Relaxed structures from a DFT study of the aqueous cleavage of the Si-O bond of Si(CH3)3-OSiH3 (a cluster model of a low-k organosilicate) by water (helped by H2PO4⁻); 3 further explicit waters

They can include metastable forms and fragments. Learned potentials proposed many of the starting structures.

The reactants' complex (3 C, 22 H, 9 O, 1 P and 2 Si atoms, charge -1, singlet), relaxed in B3LYP-D4 in a continuum of water:
37
pbc="F F F"
C -0.669 -0.398 -2.354
Si 0.852 -1.049 -1.502
C 1.504 -2.564 -2.369
C 2.162 0.257 -1.325
O 0.415 -1.507 0.069
Si -0.262 -2.845 0.774
O -2.597 -0.782 3.006
O 0.902 2.729 2.59
P 0.101 1.533 2.173
O 1.13 0.326 1.93
O -0.788 1.663 0.956
O -0.769 1.095 3.437
O 1.945 4.165 0.456
O -2.872 0.056 0.452
O -0.146 3.169 -1.19
H -0.438 -0.141 -3.401
H -1.473 -1.153 -2.359
H -1.048 0.508 -1.855
H 0.733 -3.347 -2.451
H 2.371 -2.988 -1.837
H 1.825 -2.301 -3.391
H 1.783 1.134 -0.778
H 3.042 -0.132 -0.788
H 2.49 0.593 -2.323
H 0.515 -4.057 0.417
H -0.225 -2.638 2.237
H -1.662 -3.015 0.317
H -2.807 -0.584 2.056
H 1.292 3.902 -0.227
H 0.838 -0.331 1.248
H -2.641 -0.555 -0.263
H 1.631 3.678 1.253
H -1.45 0.373 3.275
H -2.075 0.64 0.568
H -3.409 -0.58 3.496
H 0.19 2.565 -1.868
H -0.388 2.581 -0.428

The products' complex (3 C, 22 H, 9 O, 1 P and 2 Si atoms, charge -1, singlet), relaxed in B3LYP-D4 in a continuum of water:
37
pbc="F F F"
C -2.496 2.095 0.851
Si -0.834 1.934 0.022
C -1.032 1.667 -1.815
C 0.265 3.405 0.342
O 1.944 -0.449 -0.571
Si 3.294 0.428 -0.965
O -0.026 0.622 0.695
O -1.38 -1.467 1.488
P -1.901 -2.517 0.52
O -0.795 -3.661 0.353
O -2.041 -1.863 -0.934
O -3.208 -3.157 0.859
O 0.68 -1.966 3.169
O 1.699 -2.89 0.772
O 0.194 -1.629 -2.336
H -2.388 2.233 1.94
H -3.045 2.962 0.449
H -3.11 1.195 0.679
H -1.666 0.793 -2.026
H -0.053 1.506 -2.297
H -1.499 2.551 -2.283
H 1.262 3.251 -0.103
H -0.165 4.318 -0.103
H 0.396 3.579 1.423
H 3.943 0.971 0.255
H 4.215 -0.5 -1.659
H 2.944 1.557 -1.863
H -0.572 -0.175 0.974
H 1.196 0.004 -0.053
H 0.159 -3.354 0.459
H -1.18 -1.736 -1.434
H -0.124 -1.766 2.621
H 1.008 -1.102 3.458
H 1.522 -2.562 1.685
H 1.873 -2.074 0.254
H 0.045 -1 -3.058
H 0.878 -1.203 -1.768
